Relaxed structures: R-3m CuCrO2(1-102) on Pm-3m KZnF3(100)

2 cells of CuCrO2(1-102) on 2 of KZnF3(100), with [1-10-1] along [011]; the film is strained by −3.9% and −4.3% in the plane and +4.6% along its normal. The learned potential PET-MAD placed the film on the substrate, for up to three pairs of terminations. DFT then relaxed up to 6 Å on each side of the interface, with the rest of the substrate held and the rest of the film rigid, and the same atoms of each slab alone.

The interface (16 Cr, 16 Cu, 30 F, 10 K, 32 O and 10 Zn atoms), relaxed in r2SCAN+rVV10:
114
Lattice="4.0344 4.0344 0 -4.0344 4.0344 0 0 0 53.76" pbc="T T F"
F 2.012 2.016 7.333
F 2.012 6.05 7.333
K -0.003 4.032 7.501
K 4.032 4.032 7.501
Zn 2.014 2.017 9.326
Zn 2.014 6.051 9.326
F -0.003 2.014 9.369
F -2.021 4.034 9.369
F 2.014 4.034 9.369
F -0.003 6.049 9.369
F 2.016 2.016 11.355
K -0.002 4.03 11.391
F 2.016 6.05 11.355
K -0.002 8.065 11.391
Zn -2.017 2.017 13.371
F 0 2.017 13.371
Zn 2.017 2.017 13.371
F -2.017 4.034 13.371
F 2.017 4.034 13.371
F 0 6.052 13.371
K 0 0 15.388
F -2.017 2.017 15.388
F 2.017 2.017 15.388
K 0 4.034 15.388
Zn -2.017 2.017 17.405
F 0 2.017 17.405
Zn 2.017 2.017 17.405
F -2.017 4.034 17.405
F 2.017 4.034 17.405
F 0 6.052 17.405
K 0 0 19.423
F -2.017 2.017 19.423
F 2.017 2.017 19.423
K 0 4.034 19.423
Zn -2.005 2.031 21.442
F -0.002 2.021 21.367
F -2.014 4.034 21.367
Zn 2.01 2.011 21.466
F 2.021 4.044 21.508
F 0.008 6.058 21.508
K 0.014 0.017 23.397
K -0.001 4.036 23.397
F 1.836 1.839 23.48
F -1.814 2.223 23.49
F 2.023 4.029 25.019
F -0.009 6.06 25.019
Zn 1.924 5.962 25.404
Zn 2.137 2.14 25.522
F 0.141 2.148 25.967
F -1.892 4.18 25.967
O 3.869 3.874 27.345
O 1.855 5.894 27.309
Cr -0.35 1.647 27.881
Cr -2.392 3.689 27.881
Cu 2.714 2.719 28.047
Cu 0.686 4.725 28.057
O 1.491 1.495 28.532
O -0.535 3.504 28.54
O -0.776 1.248 29.772
O -2.791 3.263 29.772
Cr 1.053 1.058 30.421
Cr -0.963 3.075 30.417
Cu 2.058 4.087 30.419
Cu 0.048 6.098 30.419
O 0.867 2.887 31.072
O -1.152 4.906 31.072
O 0.615 0.618 32.314
O -1.402 2.636 32.317
Cr 0.434 2.451 32.954
Cu 3.459 3.461 32.953
Cr -1.583 4.469 32.954
Cu 1.442 5.479 32.953
O 2.248 2.283 33.542
O 0.231 4.301 33.542
O 0.1 2.084 34.91
O -1.917 4.101 34.91
Cr 1.914 1.914 35.498
Cr -0.103 3.932 35.498
Cu 2.922 4.942 35.497
Cu 0.905 6.959 35.497
O 1.711 3.763 36.086
O -0.306 5.781 36.086
O -0.437 3.564 37.454
O -2.455 5.582 37.454
Cu 0.368 0.37 38.041
Cu -1.649 2.387 38.041
Cr 1.377 3.394 38.042
Cr -0.64 5.412 38.042
O 3.191 3.226 38.63
O 1.174 5.243 38.63
O 1.043 3.027 39.998
O -0.975 5.044 39.998
Cu -0.169 1.85 40.585
Cr 2.857 2.857 40.586
Cu -2.187 3.867 40.585
Cr 0.84 4.875 40.586
O 2.654 4.706 41.174
O 0.637 6.723 41.174
O 2.445 2.461 42.5
O 0.428 4.479 42.5
Cu 1.238 1.253 43.098
Cu -0.779 3.27 43.098
Cr 2.228 4.264 43.147
Cr 0.211 6.281 43.147
O 0.03 0.049 43.713
O -1.987 2.067 43.713
O 1.855 3.888 45.119
O -0.163 5.905 45.119
Cr 3.776 3.796 45.629
Cr 1.759 5.813 45.629
Cu 0.616 2.65 45.663
Cu -1.402 4.667 45.663
O -0.592 1.445 46.352
O -2.609 3.462 46.352

The strained slab of R-3m CuCrO2(1-102) alone (16 Cr, 16 Cu and 32 O atoms), relaxed in r2SCAN+rVV10:
64
Lattice="4.0344 4.0344 0 -4.0344 4.0344 0 0 0 33.6" pbc="T T F"
O 3.86 3.867 7.292
O 1.843 5.884 7.292
Cr -0.456 1.568 7.966
Cu 2.672 2.678 7.962
Cr -2.473 3.586 7.966
Cu 0.654 4.695 7.962
O 1.454 1.46 8.531
O -0.564 3.477 8.531
O -0.788 1.238 9.833
O -2.805 3.255 9.833
Cr 1.056 1.065 10.442
Cr -0.962 3.081 10.442
Cu 2.044 4.069 10.443
Cu 0.027 6.087 10.443
O 0.855 2.882 11.105
O -1.161 4.899 11.105
O 0.608 0.619 12.345
O -1.409 2.636 12.345
Cr 0.425 2.451 12.994
Cu 3.45 3.461 12.993
Cr -1.592 4.468 12.994
Cu 1.433 5.478 12.993
O 2.239 2.282 13.581
O 0.222 4.3 13.581
O 0.09 2.083 14.949
O -1.927 4.101 14.949
Cr 1.905 1.914 15.538
Cr -0.112 3.931 15.538
Cu 2.913 4.941 15.537
Cu 0.895 6.958 15.537
O 1.702 3.763 16.125
O -0.315 5.78 16.125
O -0.447 3.563 17.493
O -2.464 5.581 17.493
Cu 0.358 0.369 18.081
Cu -1.659 2.386 18.081
Cr 1.368 3.394 18.082
Cr -0.649 5.411 18.082
O 3.182 3.225 18.669
O 1.165 5.243 18.669
O 1.033 3.026 20.037
O -0.984 5.044 20.037
Cu -0.179 1.849 20.625
Cr 2.848 2.856 20.626
Cu -2.196 3.866 20.625
Cr 0.831 4.874 20.626
O 2.645 4.705 21.213
O 0.628 6.723 21.213
O 2.436 2.461 22.54
O 0.418 4.478 22.54
Cu 1.229 1.252 23.138
Cu -0.788 3.269 23.138
Cr 2.219 4.263 23.186
Cr 0.202 6.28 23.186
O 0.021 0.049 23.753
O -1.996 2.066 23.753
O 1.845 3.887 25.159
O -0.172 5.905 25.159
Cu 0.606 2.649 25.703
Cr 3.767 3.795 25.669
Cu -1.411 4.666 25.703
Cr 1.749 5.812 25.669
O -0.601 1.444 26.392
O -2.619 3.462 26.392

The interface (16 Cr, 16 Cu, 30 F, 10 K, 32 O and 10 Zn atoms), relaxed in r2SCAN+rVV10:
114
Lattice="4.0344 4.0344 0 -4.0344 4.0344 0 0 0 53.76" pbc="T T F"
F -2.027 4.033 7.148
F 2.008 4.033 7.148
F -0.006 2.02 7.15
Zn 2.01 2.018 7.216
F -0.006 6.055 7.15
Zn 2.01 6.052 7.216
K -0.005 4.034 9.135
K 4.029 4.034 9.135
F 2.013 2.017 9.203
F 2.013 6.051 9.203
F -0.004 2.017 11.213
Zn 2.013 2.019 11.217
F -2.022 4.036 11.214
F 2.012 4.036 11.214
F -0.004 6.051 11.213
Zn 2.013 6.053 11.217
K 0 0 13.228
F -2.017 2.017 13.228
F 2.017 2.017 13.228
K 0 4.034 13.228
Zn -2.017 2.017 15.245
F 0 2.017 15.245
Zn 2.017 2.017 15.245
F -2.017 4.034 15.245
F 2.017 4.034 15.245
F 0 6.052 15.245
K 0 0 17.262
F -2.017 2.017 17.262
F 2.017 2.017 17.262
K 0 4.034 17.262
Zn -2.017 2.017 19.279
F 0 2.017 19.279
Zn 2.017 2.017 19.279
F -2.017 4.034 19.279
F 2.017 4.034 19.279
F 0 6.052 19.279
K 0.003 0.003 21.312
F -1.988 2.046 21.343
F 1.987 1.987 21.274
K 0 4.034 21.294
Zn 2.029 2.029 23.293
F 2.019 3.987 23.261
F -0.047 6.052 23.261
F 0.053 2.028 23.391
F -2.007 4.087 23.391
Zn 2.008 6.043 23.365
K -0.011 4.024 25.229
F 1.888 5.922 25.25
K 0.07 0.07 25.398
F 2.256 2.256 25.989
O -0.04 2.009 27.442
O -2.025 3.994 27.442
Cr 1.802 1.802 27.931
Cr -0.333 3.702 28.233
Cu 2.804 4.908 28.216
Cu 0.873 6.838 28.216
O 1.598 3.639 28.684
O -0.395 5.632 28.684
O 1.397 1.397 29.887
O -0.642 3.392 30.067
Cu 0.197 0.197 30.54
Cu -1.848 2.187 30.629
Cr 1.217 3.209 30.587
Cr -0.825 5.251 30.587
O 3.042 3.042 31.234
O 0.996 5.031 31.248
O 0.773 2.778 32.488
O -1.255 4.806 32.488
Cu -0.424 1.591 33.126
Cu -2.441 3.608 33.126
Cr 0.586 4.615 33.127
Cr -1.432 6.632 33.127
O 2.4 4.447 33.715
O 0.382 6.464 33.715
O 0.251 4.248 35.083
O -1.766 6.265 35.083
Cu -0.961 3.071 35.67
Cr 2.066 4.078 35.671
Cu -2.978 5.088 35.67
Cr 0.048 6.095 35.671
O 3.88 3.91 36.259
O 1.862 5.927 36.259
O 1.731 3.711 37.627
O -0.286 5.728 37.627
Cu 0.519 2.534 38.214
Cu -1.498 4.551 38.214
Cr 1.528 5.558 38.215
Cr -0.489 7.575 38.215
O -0.692 1.355 38.803
O -2.709 3.373 38.803
O 1.194 5.191 40.171
O -0.823 7.208 40.171
Cu -0.018 4.014 40.758
Cr 3.008 5.021 40.759
Cu -2.035 6.031 40.758
Cr 0.991 7.038 40.759
O 0.788 0.818 41.347
O -1.229 2.836 41.347
O 2.596 4.625 42.673
O 0.579 6.642 42.673
Cr 0.362 0.376 43.32
Cr -1.655 2.393 43.32
Cu 1.39 3.416 43.271
Cu -0.627 5.434 43.271
O 0.182 2.213 43.886
O -1.836 4.23 43.886
O 4.023 4.035 45.293
O 2.006 6.052 45.293
Cr -0.107 1.925 45.802
Cu 2.784 2.796 45.836
Cr -2.124 3.942 45.802
Cu 0.767 4.813 45.836
O 1.576 1.591 46.525
O -0.441 3.609 46.525
